Relaxed structures: P213 PtAl(100) on P4/mmm TiAl(101)

4 cells of PtAl(100) on 7 of TiAl(101), with [010] along [10-1]; the film is strained by +1.4% and +0.9% in the plane and −0.9% along its normal. The learned potential PET-MAD placed the film on the substrate, for up to three pairs of terminations. DFT then relaxed up to 6 Å on each side of the interface, with the rest of the substrate held and the rest of the film rigid, and the same atoms of each slab alone.

The interface (75 Al, 40 Pt and 35 Ti atoms), relaxed in r2SCAN+rVV10:
150
Lattice="0 4.9365 0 -19.6434 0 0 0 0 35.84" pbc="T T F"
Al -18.242 1.052 7.072
Al -15.436 1.052 7.072
Al -12.63 1.052 7.072
Al -9.823 1.052 7.072
Al -7.017 1.052 7.072
Al -4.211 1.052 7.072
Al -1.405 1.052 7.072
Ti -16.839 3.506 7.193
Ti -14.032 3.506 7.193
Ti -11.226 3.506 7.193
Ti -8.42 3.506 7.193
Ti -5.614 3.506 7.193
Ti -2.808 3.506 7.193
Ti -0.002 3.506 7.193
Al -18.239 2.625 9.45
Al -15.433 2.625 9.45
Al -12.627 2.625 9.45
Al -9.821 2.625 9.45
Al -7.015 2.625 9.45
Al -4.208 2.625 9.45
Al -1.402 2.625 9.45
Ti -16.838 0.156 9.473
Ti -14.032 0.156 9.473
Ti -11.226 0.156 9.473
Ti -8.42 0.156 9.473
Ti -5.614 0.156 9.473
Ti -2.807 0.156 9.473
Ti -0.001 0.156 9.473
Ti -16.837 1.746 11.762
Ti -14.031 1.746 11.762
Ti -11.225 1.746 11.762
Ti -8.419 1.746 11.762
Ti -5.612 1.746 11.762
Ti -2.806 1.746 11.762
Ti 0 1.746 11.762
Al -18.24 4.214 11.762
Al -15.434 4.214 11.762
Al -12.628 4.214 11.762
Al -9.822 4.214 11.762
Al -7.016 4.214 11.762
Al -4.209 4.214 11.762
Al -1.403 4.214 11.762
Al -7.063 0.858 14.048
Ti -11.229 3.307 14.04
Ti -5.638 3.258 14.03
Al -18.199 0.846 14.071
Al -4.182 0.839 14.072
Al -1.411 0.845 14.09
Al -15.412 0.851 14.056
Al -12.623 0.861 14.058
Al -9.82 0.854 14.053
Ti -19.613 3.279 14.099
Ti -16.82 3.318 14.076
Ti -13.995 3.314 14.098
Ti -8.424 3.331 14.118
Ti -2.818 3.329 14.111
Ti -5.672 4.93 16.178
Ti -19.562 0.044 16.28
Al -15.357 2.488 16.257
Al -9.842 2.487 16.287
Al -1.387 2.478 16.297
Ti -11.23 4.916 16.275
Ti -13.986 0.068 16.357
Al -4.288 2.422 16.355
Ti -16.737 4.918 16.38
Ti -8.477 0.074 16.453
Al -12.608 2.532 16.538
Al -7.106 2.568 16.464
Al -18.142 2.506 16.552
Ti -2.829 4.861 16.575
Pt -5.981 1.331 18.343
Pt -15.968 1.358 18.435
Pt -10.909 1.414 18.369
Pt -1.312 1.252 18.461
Al -0.462 3.692 18.507
Al -15.081 3.843 18.524
Al -5.009 3.824 18.522
Al -9.98 3.915 18.539
Pt -17.64 3.745 18.933
Pt -12.554 3.853 18.89
Pt -7.509 3.841 19.02
Al -18.478 1.218 19.122
Al -13.47 1.342 19.116
Al -8.462 1.399 19.169
Al -3.657 1.294 19.317
Pt -2.735 3.76 19.426
Al -16.005 0.321 20.787
Al -6.177 0.343 20.794
Al -11.108 0.365 20.763
Pt -0.271 2.743 20.82
Pt -15.009 2.821 20.776
Pt -5.258 2.801 20.816
Pt -10.144 2.852 20.773
Al -1.224 0.306 20.877
Pt -13.515 0.363 21.627
Pt -8.62 0.383 21.622
Al -17.48 2.823 21.591
Al -12.584 2.86 21.603
Al -7.696 2.861 21.62
Pt -18.401 0.32 21.654
Pt -3.73 0.343 21.73
Al -2.788 2.776 21.734
Pt -15.995 1.316 23.174
Pt -11.092 1.317 23.175
Pt -6.196 1.304 23.186
Pt -1.246 1.286 23.212
Al -15.057 3.791 23.183
Al -10.153 3.796 23.179
Al -5.264 3.77 23.203
Al -0.311 3.762 23.2
Al -18.446 1.29 24.069
Al -13.535 1.29 24.069
Al -8.625 1.29 24.069
Al -3.714 1.29 24.069
Pt -17.513 3.761 24.073
Pt -12.602 3.761 24.073
Pt -7.691 3.761 24.073
Pt -2.78 3.761 24.073
Al -16.005 0.349 25.591
Al -11.094 0.349 25.591
Al -6.183 0.349 25.591
Al -1.272 0.349 25.591
Pt -15.066 2.828 25.573
Pt -10.155 2.828 25.573
Pt -5.244 2.828 25.573
Pt -0.334 2.828 25.573
Pt -18.476 0.345 26.408
Pt -13.566 0.345 26.408
Pt -8.655 0.345 26.408
Pt -3.744 0.345 26.408
Al -17.514 2.783 26.463
Al -12.603 2.783 26.463
Al -7.692 2.783 26.463
Al -2.781 2.783 26.463
Pt -15.986 1.243 28.006
Pt -11.075 1.243 28.006
Pt -6.165 1.243 28.006
Pt -1.254 1.243 28.006
Al -15.083 3.721 28.089
Al -10.172 3.721 28.089
Al -5.261 3.721 28.089
Al -0.35 3.721 28.089
Pt -17.567 3.749 28.744
Pt -12.656 3.749 28.744
Pt -7.745 3.749 28.744
Pt -2.834 3.749 28.744
Al -18.436 1.329 28.793
Al -13.525 1.329 28.793
Al -8.614 1.329 28.793
Al -3.704 1.329 28.793

The strained slab of P213 PtAl(100) alone (40 Al and 40 Pt atoms), relaxed in r2SCAN+rVV10:
80
Lattice="0 4.9365 0 -19.6434 0 0 0 0 24" pbc="T T F"
Pt -15.938 1.271 6.899
Pt -11.027 1.271 6.899
Pt -6.116 1.271 6.899
Pt -1.205 1.271 6.899
Al -15.069 3.818 6.862
Al -10.158 3.818 6.861
Al -5.247 3.818 6.861
Al -0.336 3.818 6.862
Al -18.4 1.24 7.53
Al -13.489 1.24 7.53
Al -8.578 1.24 7.53
Al -3.667 1.24 7.53
Pt -17.524 3.699 7.642
Pt -12.613 3.699 7.642
Pt -7.702 3.699 7.642
Pt -2.791 3.699 7.642
Al -15.989 0.303 9.176
Al -11.078 0.303 9.176
Al -6.167 0.303 9.176
Al -1.256 0.303 9.176
Pt -15.024 2.805 9.217
Pt -10.113 2.805 9.217
Pt -5.203 2.805 9.217
Pt -0.292 2.805 9.217
Pt -18.437 0.346 10.039
Pt -13.526 0.346 10.039
Pt -8.615 0.346 10.039
Pt -3.704 0.346 10.039
Al -17.497 2.792 10.029
Al -12.586 2.792 10.029
Al -7.675 2.792 10.029
Al -2.764 2.792 10.029
Pt -15.981 1.268 11.569
Pt -11.07 1.268 11.569
Pt -6.16 1.268 11.569
Pt -1.249 1.268 11.569
Al -15.049 3.753 11.572
Al -10.139 3.753 11.572
Al -5.228 3.753 11.572
Al -0.317 3.753 11.572
Al -18.432 1.268 12.444
Al -13.521 1.268 12.444
Al -8.611 1.268 12.444
Al -3.7 1.268 12.444
Pt -17.499 3.74 12.448
Pt -12.588 3.74 12.448
Pt -7.677 3.74 12.448
Pt -2.766 3.74 12.448
Pt -15.052 2.807 13.948
Pt -10.141 2.807 13.948
Pt -5.23 2.807 13.948
Pt -0.32 2.807 13.948
Al -15.991 0.327 13.966
Al -11.08 0.327 13.966
Al -6.169 0.327 13.966
Al -1.258 0.327 13.966
Pt -18.462 0.324 14.783
Pt -13.552 0.324 14.783
Pt -8.641 0.324 14.783
Pt -3.73 0.324 14.783
Al -17.5 2.761 14.838
Al -12.589 2.761 14.838
Al -7.678 2.761 14.838
Al -2.767 2.761 14.838
Pt -15.972 1.222 16.381
Pt -11.061 1.222 16.381
Pt -6.151 1.222 16.381
Pt -1.24 1.222 16.381
Al -15.069 3.699 16.464
Al -10.158 3.699 16.464
Al -5.247 3.699 16.464
Al -0.336 3.699 16.464
Pt -17.553 3.727 17.118
Pt -12.642 3.727 17.118
Pt -7.731 3.727 17.118
Pt -2.82 3.727 17.118
Al -18.422 1.308 17.168
Al -13.511 1.308 17.168
Al -8.6 1.308 17.168
Al -3.69 1.308 17.168
